Relaxed surfaces of NaCu2Ga8 (I4/mmm)

Miller indices refer to the conventional cell with roughly a = 4.2 Å, c = 22.5 Å. A slab's termination, or an adsorbate's site, needn't be the most stable one. Unless it was free, the lattice is the bulk crystal's, which may come from another functional.

A (001) slab (4 Cu, 16 Ga and 2 Na atoms), relaxed in r2SCAN:
22
Lattice="4.121 0 0 0 8.242 0 0 0 26.0934" pbc="T T F"
Na 0 0.004 7.614
Ga 2.06 2.143 8.544
Ga 2.06 6.115 8.547
Ga 0 2.091 10.212
Ga 2.06 4.127 10.236
Ga 0 6.156 10.227
Ga 2.06 0.011 10.254
Cu 0 0.01 11.642
Cu 0 4.116 11.672
Ga 2.06 0.005 13.049
Ga 0 2.056 13.044
Ga 0 6.192 13.039
Ga 2.06 4.11 13.054
Cu 2.06 6.186 14.421
Cu 2.06 2.051 14.452
Ga 0 2.049 15.84
Ga 2.06 4.147 15.867
Ga 0 6.175 15.858
Ga 2.06 8.211 15.881
Ga 0 4.188 17.547
Ga 0 8.159 17.549
Na 2.06 2.056 18.479

A (001) slab (2 Cu, 8 Ga and 1 Na atoms), relaxed in r2SCAN with the first 6 atoms held:
11
Lattice="4.121 0 0 0 4.121 0 0 0 24.8611" pbc="T T F"
Ga 2.06 0 10.21
Ga 0 2.06 10.21
Cu 0 0 11.644
Ga 2.06 0 13.047
Ga 0 2.06 13.047
Cu 2.06 2.06 14.45
Na 0 0 7.599
Ga 2.06 2.06 8.546
Ga 2.06 0 15.881
Ga 0 2.06 15.881
Ga 0 0 17.562

A (101) slab (12 Cu, 48 Ga and 6 Na atoms), relaxed in r2SCAN:
66
Lattice="8.242 0 0 -2.0605 11.4602 0 0 0 26.9815" pbc="T T F"
Na 0.004 0.135 7.356
Ga 6.18 2.99 8.046
Ga 2.074 2.995 8.063
Cu 0.003 4.259 8.343
Cu 4.132 4.308 8.339
Ga 2.06 5.698 8.484
Ga 6.197 5.717 8.49
Ga 2.063 8.246 8.789
Ga 6.187 8.29 8.77
Ga 0.037 9.741 8.945
Ga 4.094 9.736 8.938
Ga 2.129 0.758 9.445
Ga 6.119 0.754 9.441
Ga 0 2.296 9.897
Ga 4.13 2.352 9.866
Ga -0.003 5.313 10.512
Ga 4.129 5.326 10.526
Cu 2.061 6.678 10.824
Cu 6.189 6.703 10.819
Ga 0.011 8.091 10.959
Ga 4.119 8.087 10.956
Na 6.183 10.649 11.349
Na 2.064 10.638 11.366
Ga 2.057 1.998 11.852
Ga 6.186 1.99 11.853
Cu -0.002 3.447 12.175
Cu 4.128 3.441 12.163
Ga 2.065 4.823 12.49
Ga 6.186 4.836 12.492
Ga 2.059 7.621 13.117
Ga 6.179 7.623 13.121
Ga 0.001 9.138 13.332
Ga 4.12 9.139 13.327
Ga 2.059 0.099 13.649
Ga 6.182 0.098 13.654
Ga 0.002 1.616 13.865
Ga 4.124 1.615 13.861
Ga -0.005 4.414 14.491
Ga 4.117 4.402 14.49
Cu 2.062 5.79 14.806
Cu 6.174 5.797 14.818
Ga 0.004 7.239 15.129
Ga 4.116 7.247 15.129
Na 2.059 10.049 15.632
Na 6.178 10.059 15.616
Ga 2.049 1.147 16.023
Ga 6.184 1.15 16.025
Cu 4.114 2.534 16.162
Cu 0 2.559 16.158
Ga 2.063 3.924 16.469
Ga 6.173 3.912 16.455
Ga 2.06 6.941 17.085
Ga 6.172 6.886 17.116
Ga -0.069 8.48 17.536
Ga 4.183 8.484 17.541
Ga -0.037 10.957 18.037
Ga 4.148 10.961 18.044
Ga 4.115 0.947 18.212
Ga -0.002 0.991 18.192
Ga 0.001 3.539 18.498
Ga 4.106 3.52 18.492
Cu 6.171 4.93 18.642
Cu 2.058 4.979 18.638
Ga -0.013 6.242 18.918
Ga 4.123 6.247 18.935
Na 2.056 9.103 19.625

A (103) slab (12 Cu, 48 Ga and 6 Na atoms), relaxed in r2SCAN:
66
Lattice="8.242 0 0 -2.0605 12.8569 0 0 0 25.6603" pbc="T T F"
Na -0.007 0.399 7.385
Ga 2.058 9.492 8.011
Ga 6.178 9.531 8.004
Ga 0.017 10.899 8.413
Ga 4.096 10.901 8.42
Ga -0.001 6.059 8.524
Ga 4.116 6.075 8.522
Ga 6.146 2.646 8.649
Ga 2.093 2.652 8.644
Cu 2.054 7.29 9.023
Cu 6.183 7.302 8.991
Cu -0.002 3.758 9.355
Cu 4.12 3.808 9.402
Ga 2.11 0.226 9.595
Ga 6.135 0.222 9.618
Ga -0.005 8.584 9.669
Ga 4.126 8.582 9.669
Ga 2.051 5.02 10.139
Ga 6.19 5.027 10.134
Ga 0.001 1.521 10.495
Ga 4.118 1.567 10.478
Na 2.058 10.961 10.986
Na 6.183 10.974 10.976
Ga 2.061 7.418 11.514
Ga 6.182 7.424 11.493
Ga -0.002 3.966 11.862
Ga 4.124 3.973 11.903
Ga 2.054 0.494 12.235
Ga 6.192 0.493 12.252
Ga 0.001 8.786 12.278
Ga 4.123 8.791 12.27
Cu 2.052 5.167 12.652
Cu 6.188 5.186 12.655
Cu 0.009 1.746 13.008
Cu 4.115 1.727 13.005
Ga 0.006 6.419 13.425
Ga 4.111 6.42 13.408
Ga -0.001 10.983 13.383
Ga 4.119 10.979 13.39
Ga 2.063 2.947 13.798
Ga 6.179 2.94 13.757
Ga 6.181 12.351 14.146
Ga 2.06 12.346 14.167
Na 2.059 8.796 14.684
Na 6.184 8.809 14.674
Ga 6.185 5.346 15.182
Ga 2.06 5.392 15.165
Ga 0.01 1.893 15.521
Ga 4.113 1.886 15.527
Ga 4.168 6.691 16.042
Ga 0.005 11.186 15.991
Ga 4.116 11.187 15.991
Ga -0.05 6.687 16.066
Cu 6.182 3.105 16.259
Cu 2.063 3.155 16.305
Cu 6.188 12.48 16.637
Cu 2.059 12.468 16.669
Ga -0.032 4.261 17.016
Ga 4.157 4.267 17.012
Ga 6.186 0.838 17.138
Ga 2.062 0.854 17.137
Ga -0.017 8.871 17.247
Ga 4.146 8.869 17.24
Ga 6.184 10.278 17.649
Ga 2.064 10.239 17.657
Na 2.068 6.514 18.275

A (105) slab (8 Cu, 32 Ga and 4 Na atoms), relaxed in r2SCAN:
44
Lattice="4.121 0 0 -2.0605 15.2719 0 0 0 26.253" pbc="T T F"
Ga 0 14.676 7.609
Ga 2.058 2.024 7.76
Na 2.059 12.379 7.955
Ga -0.001 5.494 8.101
Ga 2.058 8.941 8.254
Cu -0.003 3.084 8.548
Cu 2.059 6.597 8.82
Ga -0.001 0.587 8.868
Ga -0.003 10.206 8.972
Ga 2.057 4.162 9.462
Ga -0.001 7.72 9.754
Ga -0.001 14.712 10.326
Ga -0.003 12.107 10.58
Ga -0.002 2.809 11.007
Ga 2.057 6.248 11.291
Cu 0 0.359 11.446
Na 2.06 9.776 11.516
Ga 2.059 13.164 11.772
Cu 2.059 3.843 11.995
Ga 2.061 1.376 12.362
Ga -0.001 7.373 12.36
Ga -0.001 4.85 13.005
Ga 0.001 11.793 13.248
Ga 0.001 9.271 13.893
Ga 2.06 15.268 13.891
Cu 2.062 12.801 14.258
Ga 2.062 3.48 14.481
Na 2.061 6.867 14.737
Cu 2.061 1.012 14.807
Ga 2.064 10.396 14.962
Ga 0.002 13.835 15.246
Ga 0.003 4.537 15.673
Ga 0.001 1.931 15.927
Ga 0.001 8.924 16.499
Ga 2.064 12.482 16.791
Ga 0.003 6.438 17.281
Ga 2.061 0.785 17.385
Cu 2.062 10.047 17.433
Cu 0.003 13.56 17.705
Ga 2.063 7.702 17.999
Ga 0.001 11.15 18.152
Na 2.062 4.265 18.298
Ga 2.063 14.62 18.493
Ga 0 1.968 18.644

A (100) slab (10 Cu, 40 Ga and 5 Na atoms), relaxed in r2SCAN:
55
Lattice="4.121 0 0 0 22.5469 0 0 0 23.062" pbc="T T F"
Ga 2.06 1.295 7.153
Ga 0 2.849 7.231
Ga 0 19.698 7.231
Ga 2.06 21.252 7.153
Na 2.06 11.273 7.296
Ga 0 5.47 7.405
Ga 0 8.265 7.389
Ga 0 14.282 7.389
Ga 0 17.077 7.405
Cu 2.06 6.911 7.473
Cu 2.06 15.635 7.473
Na 0 0 9.356
Ga 2.06 2.686 9.392
Ga 2.06 8.443 9.437
Ga 0 10.014 9.362
Ga 0 12.532 9.362
Ga 2.06 14.104 9.437
Ga 2.06 19.861 9.392
Cu 0 4.114 9.503
Ga 2.06 5.531 9.491
Ga 2.06 17.016 9.491
Cu 0 18.433 9.503
Ga 2.06 1.221 11.531
Ga 0 2.731 11.531
Ga 0 5.587 11.531
Cu 2.06 7.012 11.531
Ga 0 8.467 11.531
Na 2.06 11.273 11.531
Ga 0 14.08 11.531
Cu 2.06 15.535 11.531
Ga 0 16.96 11.531
Ga 0 19.816 11.531
Ga 2.06 21.326 11.531
Cu 0 4.114 13.559
Ga 2.06 5.531 13.571
Ga 2.06 8.443 13.625
Ga 2.06 14.104 13.625
Ga 2.06 17.016 13.571
Cu 0 18.433 13.559
Na 0 0 13.706
Ga 2.06 2.686 13.67
Ga 0 10.014 13.7
Ga 0 12.532 13.7
Ga 2.06 19.861 13.67
Cu 2.06 6.911 15.589
Cu 2.06 15.635 15.589
Ga 0 5.47 15.657
Ga 0 8.265 15.673
Ga 0 14.282 15.673
Ga 0 17.077 15.657
Ga 0 2.849 15.831
Na 2.06 11.273 15.766
Ga 0 19.698 15.831
Ga 2.06 1.295 15.909
Ga 2.06 21.252 15.909

A (102) slab (12 Cu, 48 Ga and 6 Na atoms), relaxed in r2SCAN:
66
Lattice="4.121 0 0 0 24.006 0 0 0 26.4444" pbc="T T F"
Ga 0 19.296 7.455
Ga 2.06 20.76 7.645
Ga 2.06 1.601 7.662
Cu 0 2.793 8.162
Na 2.06 10.204 8.409
Ga 2.06 15.936 8.486
Ga 2.06 23.109 8.504
Ga 2.06 4.166 8.567
Cu 0 17.244 8.763
Ga 0 0.521 9.221
Ga 0 12.591 9.236
Ga 2.06 18.624 9.239
Ga 2.06 6.616 9.31
Ga 0 8.015 9.712
Cu 2.06 13.839 9.764
Na 0 21.216 10.153
Ga 0 15.199 10.274
Ga 0 3.396 10.491
Ga 0 10.336 10.676
Cu 2.06 4.674 11.047
Ga 2.06 23.845 11.12
Ga 0 17.781 11.202
Ga 2.06 11.826 11.25
Ga 0 6.015 11.399
Cu 0 1.208 11.7
Ga 2.06 19.267 11.756
Ga 2.06 14.456 12.193
Ga 2.06 2.489 12.276
Na 2.06 8.461 12.26
Ga 2.06 21.599 12.527
Cu 0 15.779 12.75
Ga 0 23.071 12.969
Ga 0 11.081 13.191
Ga 2.06 17.147 13.253
Ga 2.06 5.157 13.475
Cu 2.06 12.448 13.695
Ga 0 6.628 13.917
Ga 0 1.732 14.168
Na 0 19.767 14.185
Ga 0 13.771 14.251
Cu 2.06 3.014 14.745
Ga 0 8.961 14.688
Ga 2.06 22.212 15.046
Ga 2.06 10.447 15.243
Ga 0 16.402 15.194
Ga 0 4.382 15.325
Cu 0 23.554 15.397
Ga 2.06 17.891 15.768
Ga 2.06 0.826 15.954
Ga 2.06 13.028 16.17
Na 2.06 7.011 16.292
Cu 0 14.389 16.681
Ga 2.06 20.212 16.732
Ga 0 21.612 17.135
Ga 2.06 3.7 17.223
Ga 0 9.603 17.205
Ga 2.06 15.636 17.208
Cu 2.06 10.983 17.682
Ga 0 0.056 17.877
Ga 0 5.119 17.941
Ga 0 12.292 17.959
Na 0 18.023 18.035
Cu 2.06 1.428 18.283
Ga 0 2.62 18.782
Ga 0 7.468 18.799
Ga 2.06 8.932 18.989

A (112) slab (16 Cu, 64 Ga and 8 Na atoms), relaxed in r2SCAN:
88
Lattice="11.6559 0 0 0 11.6439 0 0 0 26.8072" pbc="T T F"
Cu 0.063 3.434 7.898
Ga 9.757 2.18 8.246
Ga 2.022 2.229 8.336
Ga 7.282 1.991 8.467
Ga 4.509 2.377 8.647
Ga 5.719 9.538 8.816
Na 2.853 10.745 8.901
Na 8.688 10.772 8.943
Ga 0.009 0.506 8.964
Ga 11.581 9.497 8.951
Ga 6.399 4.3 9.151
Ga 10.291 4.849 9.193
Ga 1.428 4.937 9.239
Ga 5.747 0.257 9.408
Ga 4 5.315 9.412
Ga 1.52 7.683 9.742
Ga 9.97 7.676 9.745
Cu 8.187 5.847 9.769
Ga 4.218 7.844 9.769
Ga 7.31 8.052 9.931
Cu 8.539 3.403 10.232
Cu 2.967 3.378 10.481
Cu 5.88 6.138 10.794
Cu 11.655 6.077 10.915
Ga 1.385 1.576 11.035
Ga 10.207 1.655 10.984
Ga 7.203 1.569 11.241
Ga 4.425 1.568 11.295
Ga 2.854 9.016 11.616
Ga 8.819 9.113 11.712
Ga 10.164 4.33 11.952
Na 5.825 10.163 12.026
Ga 1.43 4.401 12.095
Ga 4.446 4.419 12.131
Ga 7.214 4.381 12.054
Na 0.008 10.293 12.06
Ga 2.857 11.422 12.233
Ga 8.821 11.51 12.282
Ga 4.376 7.126 12.597
Ga 7.291 7.177 12.641
Ga 1.426 7.151 12.66
Ga 10.238 7.176 12.658
Cu 11.634 2.515 12.945
Cu 5.832 2.569 13.115
Cu 8.738 5.429 13.692
Cu 2.936 5.482 13.862
Ga 1.488 0.847 14.147
Ga 4.331 0.822 14.149
Ga 7.279 0.82 14.166
Ga 10.194 0.872 14.211
Ga 5.749 8.131 14.525
Ga 0.057 8.219 14.574
Ga 1.484 3.597 14.712
Ga 10.124 3.578 14.676
Na 2.906 9.348 14.747
Ga 7.356 3.617 14.753
Na 8.745 9.478 14.781
Ga 4.405 3.667 14.856
Ga 5.75 10.529 15.095
Ga 0.06 10.625 15.191
Ga 10.145 6.429 15.513
Ga 7.367 6.429 15.566
Ga 4.363 6.343 15.823
Ga 1.529 6.422 15.773
Cu 2.915 1.921 15.892
Cu 8.69 1.86 16.013
Cu 11.603 4.62 16.326
Cu 6.031 4.595 16.575
Ga 7.26 11.59 16.876
Ga 10.352 0.154 17.039
Cu 6.383 2.151 17.038
Ga 1.394 0.314 17.065
Ga 4.6 0.322 17.062
Ga 10.57 2.683 17.395
Ga 8.823 7.741 17.399
Ga 1.486 3.061 17.568
Ga 4.279 3.149 17.615
Ga 8.17 3.698 17.656
Ga 2.904 7.492 17.843
Na 0.061 8.897 17.906
Na 5.881 8.87 17.864
Ga 2.989 10.145 17.856
Ga 8.85 10.103 17.991
Ga 10.061 5.621 18.161
Ga 7.288 6.007 18.341
Ga 0.892 5.769 18.471
Ga 4.813 5.818 18.561
Cu 2.851 4.564 18.909
